Relaxed surfaces of ScTiN (P4/nmm)

Miller indices refer to the conventional cell with roughly a = 3.2 Å, c = 7.9 Å. A slab's termination, or an adsorbate's site, needn't be the most stable one. Unless it was free, the lattice is the bulk crystal's, which may come from another functional.

A (001) slab (4 N, 4 Sc and 4 Ti atoms), relaxed in RPBE with the first 6 atoms held:
12
Lattice="3.2279 0 0 0 3.2279 0 0 0 29.1107" pbc="T T F"
Ti 0.807 0.807 6.271
Ti 2.421 2.421 7.897
N 2.421 2.421 9.938
Sc 0.807 0.807 10.03
Sc 2.421 2.421 12.188
N 0.807 0.807 12.281
Ti 0.807 0.807 14.321
Ti 2.421 2.421 15.997
N 2.421 2.421 18.073
Sc 0.807 0.807 18.168
N 0.807 0.807 20.329
Sc 2.421 2.421 20.314

A (001) slab with H added as an adsorbate (1 H, 16 N, 16 Sc and 16 Ti atoms), relaxed in RPBE with the first 24 atoms held:
49
Lattice="6.4558 0 0 0 6.4558 0 0 0 29.1107" pbc="T T F"
N 0.807 0.807 6.261
N 4.035 0.807 6.261
Sc 2.421 2.421 6.276
Sc 5.649 2.421 6.276
N 0.807 4.035 6.261
N 4.035 4.035 6.261
Sc 2.421 5.649 6.276
Sc 5.649 5.649 6.276
Sc 0.807 0.807 8.421
Sc 4.035 0.807 8.421
Sc 0.807 4.035 8.421
Sc 4.035 4.035 8.421
N 2.421 2.421 8.517
N 5.649 2.421 8.517
N 2.421 5.649 8.517
N 5.649 5.649 8.517
Ti 2.421 2.421 10.592
Ti 5.649 2.421 10.592
Ti 2.421 5.649 10.592
Ti 5.649 5.649 10.592
Ti 0.807 0.807 12.281
Ti 4.035 0.807 12.281
Ti 0.807 4.035 12.281
Ti 4.035 4.035 12.281
N 0.807 0.807 14.32
N 4.035 0.807 14.32
N 0.807 4.035 14.32
N 4.035 4.035 14.32
Sc 2.421 2.421 14.412
Sc 5.649 2.421 14.41
Sc 2.421 5.649 14.41
Sc 5.649 5.649 14.411
Sc 0.809 0.809 16.567
Sc 4.033 0.809 16.567
Sc 0.809 4.033 16.567
Sc 4.033 4.033 16.567
N 2.421 2.421 16.653
N 5.649 2.421 16.659
N 2.421 5.649 16.659
N 5.649 5.649 16.652
Ti 2.421 2.421 18.705
Ti 5.649 2.421 18.692
Ti 2.421 5.649 18.692
Ti 5.649 5.649 18.688
Ti 0.797 0.797 20.32
Ti 4.045 0.797 20.32
Ti 0.797 4.045 20.32
Ti 4.045 4.045 20.32
H 2.421 2.421 20.701

A (001) slab with H added as an adsorbate (1 H, 16 N, 16 Sc and 16 Ti atoms), relaxed in RPBE with the first 24 atoms held:
49
Lattice="6.4558 0 0 0 6.4558 0 0 0 29.1107" pbc="T T F"
N 0.807 0.807 6.261
N 4.035 0.807 6.261
Sc 2.421 2.421 6.276
Sc 5.649 2.421 6.276
N 0.807 4.035 6.261
N 4.035 4.035 6.261
Sc 2.421 5.649 6.276
Sc 5.649 5.649 6.276
Sc 0.807 0.807 8.421
Sc 4.035 0.807 8.421
Sc 0.807 4.035 8.421
Sc 4.035 4.035 8.421
N 2.421 2.421 8.517
N 5.649 2.421 8.517
N 2.421 5.649 8.517
N 5.649 5.649 8.517
Ti 2.421 2.421 10.592
Ti 5.649 2.421 10.592
Ti 2.421 5.649 10.592
Ti 5.649 5.649 10.592
Ti 0.807 0.807 12.281
Ti 4.035 0.807 12.281
Ti 0.807 4.035 12.281
Ti 4.035 4.035 12.281
N 0.807 0.807 14.321
N 4.035 0.809 14.322
N 0.807 4.034 14.321
N 4.035 4.032 14.322
Sc 2.423 2.421 14.413
Sc 5.648 2.421 14.413
Sc 2.425 5.649 14.408
Sc 5.645 5.649 14.408
Sc 0.808 0.807 16.556
Sc 4.037 0.815 16.576
Sc 0.808 4.035 16.556
Sc 4.037 4.027 16.576
N 2.425 5.649 16.648
N 5.648 5.649 16.647
N 2.419 2.421 16.677
N 5.654 2.421 16.677
Ti 2.394 2.421 18.725
Ti 5.681 2.421 18.725
Ti 2.417 5.649 18.678
Ti 5.659 5.649 18.678
Ti 4.038 0.794 20.293
Ti 4.038 4.048 20.293
Ti 0.809 0.667 20.44
Ti 0.809 4.174 20.44
H 0.842 5.649 21.705

A (001) slab with S added as an adsorbate (16 N, 1 S, 16 Sc and 16 Ti atoms), relaxed in RPBE with the first 24 atoms held:
49
Lattice="6.4558 0 0 0 6.4558 0 0 0 29.1107" pbc="T T F"
N 0.807 0.807 6.261
N 4.035 0.807 6.261
Sc 2.421 2.421 6.276
Sc 5.649 2.421 6.276
N 0.807 4.035 6.261
N 4.035 4.035 6.261
Sc 2.421 5.649 6.276
Sc 5.649 5.649 6.276
Sc 0.807 0.807 8.421
Sc 4.035 0.807 8.421
Sc 0.807 4.035 8.421
Sc 4.035 4.035 8.421
N 2.421 2.421 8.517
N 5.649 2.421 8.517
N 2.421 5.649 8.517
N 5.649 5.649 8.517
Ti 2.421 2.421 10.592
Ti 5.649 2.421 10.592
Ti 2.421 5.649 10.592
Ti 5.649 5.649 10.592
Ti 0.807 0.807 12.281
Ti 4.035 0.807 12.281
Ti 0.807 4.035 12.281
Ti 4.035 4.035 12.281
N 0.808 0.808 14.322
N 4.034 0.808 14.322
N 0.808 4.034 14.322
N 4.034 4.034 14.322
Sc 2.421 2.421 14.411
Sc 5.649 2.421 14.41
Sc 2.421 5.649 14.41
Sc 5.649 5.649 14.408
Sc 0.808 0.808 16.567
Sc 4.033 0.808 16.567
Sc 0.808 4.033 16.567
Sc 4.033 4.033 16.567
N 5.649 5.649 16.649
N 2.421 2.421 16.677
N 5.649 2.421 16.663
N 2.421 5.649 16.663
Ti 2.421 2.421 18.719
Ti 5.649 2.421 18.698
Ti 2.421 5.649 18.698
Ti 5.649 5.649 18.678
Ti 0.781 0.781 20.354
Ti 4.061 0.781 20.354
Ti 0.781 4.061 20.354
Ti 4.061 4.061 20.354
S 2.421 2.421 21.336
